Relaxed surfaces of LaAgTi2O6 (R32)

Miller indices refer to the conventional cell with roughly a = 5.5 Å, c = 13.4 Å. A slab's termination, or an adsorbate's site, needn't be the most stable one. Unless it was free, the lattice is the bulk crystal's, which may come from another functional.

A (02-21) slab (10 Ag, 10 La, 60 O and 20 Ti atoms), relaxed in r2SCAN with the first 36 atoms held:
100
Lattice="9.4929 0 0 3.1689 10.5017 0 0 0 27.3331" pbc="T T F"
O 3.869 0.111 11.58
O 5.453 5.362 11.58
Ti 3.16 1.911 11.912
Ti 4.744 7.162 11.912
O 2.451 3.698 12.267
O 4.036 8.949 12.267
Ag 6.327 0.955 12.497
O 7.042 3.322 12.497
Ag 7.912 6.206 12.497
O 8.626 8.573 12.497
O 1.581 1.096 12.728
O 3.165 6.347 12.728
Ti 0.002 -0.001 13.083
Ti 1.587 5.25 13.083
O 9.493 4.143 13.415
O 11.077 9.393 13.415
O 4.039 1.954 13.667
La 4.746 4.297 13.667
O 5.624 7.205 13.667
La 6.331 9.548 13.667
O 8.615 1.543 13.918
O 10.2 6.794 13.918
Ti 7.906 3.343 14.25
Ti 9.49 8.594 14.25
O 7.198 5.13 14.605
O 8.782 10.381 14.605
Ag 1.581 2.387 14.836
O 2.295 4.754 14.836
Ag 3.165 7.638 14.836
O 3.88 10.005 14.836
O 6.327 2.529 15.066
O 7.912 7.779 15.066
Ti 4.749 1.431 15.421
Ti 6.333 6.682 15.421
O 3.162 0.324 15.754
O 4.746 5.575 15.754
O 2.869 2.253 7.554
O 4.453 7.282 7.593
O 6.687 0.485 7.883
Ag 9.371 8.781 7.913
O 9.416 1.386 8.592
Ti 1.455 2.396 8.594
O 10.921 6.634 8.583
Ti 3.017 7.567 8.573
La 4.722 1.587 8.78
La 6.126 6.527 9.037
O 5.422 4.243 9.082
O 11.999 9.26 9.121
O 7.062 9.808 9.059
Ti 7.851 0.541 9.233
O 10.356 4.036 9.229
O 8.433 7.258 9.336
Ti 9.541 5.755 9.67
Ag 4.746 9.938 9.819
Ag 3.181 4.634 9.927
O 7.123 2.153 9.965
O 2.212 1.836 10.164
O 7.935 4.778 10.203
O 3.779 7.042 10.166
O 9.538 9.878 10.308
Ti 7.78 9.2 10.593
Ti 6.283 3.76 10.653
O 6.284 7.926 11.012
O 4.708 2.645 11.072
O 8.765 0.464 11.334
O 10.282 5.96 11.298
La 9.321 2.748 11.359
La 11.061 8.356 11.363
La 9.566 5.536 15.943
La 8.016 0.635 15.956
O 8.725 3.306 16.009
O 10.555 8.731 16.106
O 3.817 2.897 16.233
O 5.358 8.171 16.345
Ti 3.153 4.721 16.688
Ti 4.965 10.089 16.653
O 0.678 1.081 16.992
O 7.067 6.039 17.146
O 2.381 6.46 17.07
O 5.475 0.936 17.166
Ag 6.287 3.663 17.36
O 1.524 3.849 17.381
Ti 10.903 8.081 17.773
Ti 9.555 2.817 18.098
O 9.491 6.848 18.172
O 7.878 1.646 18.258
O 4.145 4.62 18.252
La 4.738 6.957 18.302
O 5.74 10.137 18.319
La 3.269 2.053 18.528
O 3.023 8.615 18.48
Ti 7.968 5.999 18.73
Ti 6.343 0.751 18.76
O 8.511 4.25 18.795
Ag 7.609 9.022 18.801
O 9.891 9.44 18.812
O 1.045 2.182 19.44
Ag 0.304 0.05 19.452
O 6.72 6.873 19.668
O 5.104 1.46 19.802

A (02-21) slab (5 Ag, 5 La, 30 O and 10 Ti atoms), relaxed in r2SCAN with the first 18 atoms held:
50
Lattice="5.4847 0 0 -2.7423 9.0881 0 0 0 27.1027" pbc="T T F"
O 4.261 3.672 11.58
Ti 2.742 2.473 11.912
O 1.236 1.278 12.267
O 0.27 5.782 12.497
Ag 2.742 5.782 12.497
O 3.978 1.197 12.728
Ti 0 0.003 13.083
O -1.224 7.891 13.415
La 0 3.303 13.667
O 2.447 3.303 13.667
O 1.519 7.802 13.918
Ti 0 6.603 14.25
O -1.506 5.409 14.605
O 0.27 0.824 14.836
Ag 2.742 0.824 14.836
O 1.236 5.327 15.066
Ti 2.742 4.133 15.421
O 4.261 2.934 15.754
O 2.536 2.175 7.596
O 3.117 6.306 7.938
Ag -0.122 6.65 7.922
Ti 2.737 0.744 8.598
O 1.299 8.509 8.554
La 2.751 4.1 8.886
O -0.321 4.052 9.033
O -1.461 8.863 9.217
Ti 2.7 7.358 9.333
O 1.31 6.168 9.917
Ag 0.075 1.711 9.971
O 3.139 1.58 10.173
O -1.389 6.265 10.399
Ti -0.036 4.895 10.621
O 1.56 3.704 11.042
La 0.004 8.134 11.33
O 2.397 8.251 11.386
La 2.678 7.506 15.88
O -0.341 7.515 16.055
O 1.57 2.912 16.311
Ti 0.019 1.714 16.731
O 4.173 0.369 17.195
O 3.154 5.032 17.173
Ag 0.162 4.915 17.507
O 1.51 0.575 17.646
Ti -0.055 8.225 17.686
O 1.452 6.945 18.109
O -0.294 2.696 18.244
La 2.843 2.673 18.318
Ti 2.876 5.954 18.736
O -1.18 7.126 18.746
O 2.636 4.512 19.727

A (01-15) slab (10 Ag, 10 La, 60 O and 20 Ti atoms), relaxed in r2SCAN with the first 32 atoms held:
100
Lattice="9.498 0 0 -3.1672 10.5022 0 0 0 27.3262" pbc="T T F"
Ti 6.323 4.771 11.906
Ti 4.739 10.022 11.906
O 8.955 1.114 12.369
O 7.371 6.365 12.369
O 4.028 0.933 12.494
Ag 3.159 3.817 12.494
O 2.445 6.184 12.494
Ag 1.575 9.068 12.494
O 7.737 3.611 12.62
O 6.154 8.862 12.62
Ti -0.006 2.863 13.083
Ti -1.589 8.114 13.083
O 1.731 2.095 13.548
O 0.147 7.346 13.548
La 6.324 1.907 13.663
O 5.447 4.815 13.663
La 4.74 7.158 13.663
O 3.863 10.066 13.663
O 0.549 4.603 13.778
O -1.034 9.854 13.778
Ti 3.156 0.952 14.244
Ti 1.572 6.203 14.244
O 4.204 2.546 14.706
O 2.621 7.797 14.706
O 8.776 2.364 14.832
Ag 7.906 5.249 14.832
O 7.192 7.615 14.832
Ag 6.322 10.5 14.832
O 2.986 5.043 14.957
O 1.403 10.294 14.957
Ti 4.742 4.294 15.42
Ti 3.158 9.545 15.42
O 6.619 5.072 7.545
O 5.063 10.198 7.608
Ag 3.165 1.086 7.919
O 2.794 3.352 7.902
Ti -1.49 5.308 8.603
O -1.315 9.67 8.556
Ti -2.998 10.489 8.584
O 0.138 4.44 8.739
La 4.791 4.399 8.816
O 5.49 2.115 9.002
O 3.986 7.159 9.038
O 0.569 1.698 9.112
La 3.399 9.465 9.071
O -1.067 7.004 9.193
Ti 1.65 3.413 9.261
O 1.111 10.14 9.626
Ti -0.063 8.63 9.697
Ag 7.917 2.34 9.926
Ag 6.255 7.526 9.858
O 2.537 4.949 10.035
O 7.222 4.681 10.138
O 1.411 7.496 10.135
O 5.745 9.892 10.157
O 3.036 2.181 10.28
Ti 4.814 1.554 10.571
Ti 3.193 6.656 10.62
O 6.542 0.572 11.067
O 4.907 5.837 11.172
O 0.686 3.337 11.335
O -0.854 8.801 11.293
La 1.633 0.711 11.432
La 0.16 5.624 11.363
O 3.743 8.414 11.427
O 5.364 3.118 11.499
O 6.45 3.456 15.836
La 1.41 3.497 15.901
O 4.889 8.746 15.897
O 2.17 1.113 16.037
O 0.736 6.222 15.983
La -0.104 8.418 15.954
O 6.919 0.68 16.231
O 5.304 5.953 16.187
Ti 7.796 2.447 16.72
Ti 6.289 7.598 16.736
O -0.585 3.95 17.038
O 3.98 3.668 17.174
O 2.439 8.931 17.175
O -2.153 9.284 17.206
O -1.711 6.517 17.277
Ag 3.15 6.589 17.322
Ti 1.615 0.545 17.638
Ag 4.891 1.434 17.621
O -0.195 1.161 17.701
Ti -0.131 5.74 18.064
O 1.713 4.909 18.207
O 0.198 10.268 18.155
O 6.899 2.52 18.31
O 5.387 7.592 18.305
La 4.603 9.84 18.254
La 6.206 4.813 18.503
O 0.554 7.438 18.59
Ti 3.023 3.734 18.74
Ti 1.449 9.044 18.727
O 2.084 2.109 18.769
Ag -0.086 2.965 19.404
O -1.053 5.051 19.418
O 2.811 9.562 19.721
O 4.321 4.327 19.772

A (01-18) slab (7 Ag, 7 La, 42 O and 14 Ti atoms), relaxed in r2SCAN:
70
Lattice="5.4847 0 0 0 13.4335 0 0 0 26.5591" pbc="T T F"
O 0.037 4.637 7.406
O 5.325 11.273 7.477
Ag 0.152 2.529 8.125
O 2.368 9.094 8.633
La 0.079 9.264 8.592
Ti 0.041 5.689 8.741
Ti 5.425 12.504 8.721
O 3.077 2.606 8.762
O 1.119 0.496 8.906
O 4.345 7.136 8.881
O 1.708 6.378 9.207
O 3.867 13.212 9.368
Ti 2.67 1.284 9.794
Ag 2.776 11.199 9.784
Ti 2.794 7.878 9.961
O 0.352 11.341 10.114
O 5.173 4.553 10.183
La 2.707 4.47 10.373
O 4.086 9.212 10.711
O 1.442 2.43 10.857
O 1.254 8.738 10.98
O 4.203 2.022 11.057
O 3.054 6.743 11.6
O 2.356 13.312 11.64
Ti 5.428 3.279 11.686
Ag 5.468 6.746 11.702
Ti 0.006 10.043 11.727
La 5.433 0.056 11.804
O 1.237 4.698 12.438
O 4.255 11.392 12.374
O 3.978 4.269 12.635
O 1.506 10.889 12.613
Ti 2.692 12.319 13.145
O 0.263 2.233 13.28
Ag 2.709 2.233 13.28
La 2.737 8.95 13.28
O 5.164 8.95 13.28
Ti 2.692 5.581 13.414
O 3.978 0.198 13.924
O 1.506 7.011 13.946
O 1.237 13.202 14.121
O 4.255 6.508 14.185
La 5.433 4.411 14.755
Ti 0.006 7.857 14.832
Ti 5.428 1.187 14.873
O 2.356 4.588 14.919
Ag 5.468 11.154 14.857
O 3.054 11.157 14.959
O 4.203 2.444 15.503
O 1.254 9.162 15.579
O 1.442 2.036 15.702
O 4.086 8.688 15.848
La 2.707 13.43 16.186
O 0.352 6.559 16.446
O 5.173 13.347 16.376
Ti 2.794 10.022 16.598
Ti 2.67 3.183 16.765
Ag 2.776 6.701 16.775
O 3.867 4.688 17.191
O 1.708 11.522 17.352
O 1.119 3.97 17.653
O 4.345 10.764 17.678
O 3.077 1.86 17.797
Ti 5.425 5.396 17.838
Ti 0.041 12.211 17.818
O 2.368 8.806 17.927
La 0.079 8.636 17.967
Ag 0.152 1.937 18.434
O 5.325 6.627 19.082
O 0.037 13.263 19.153
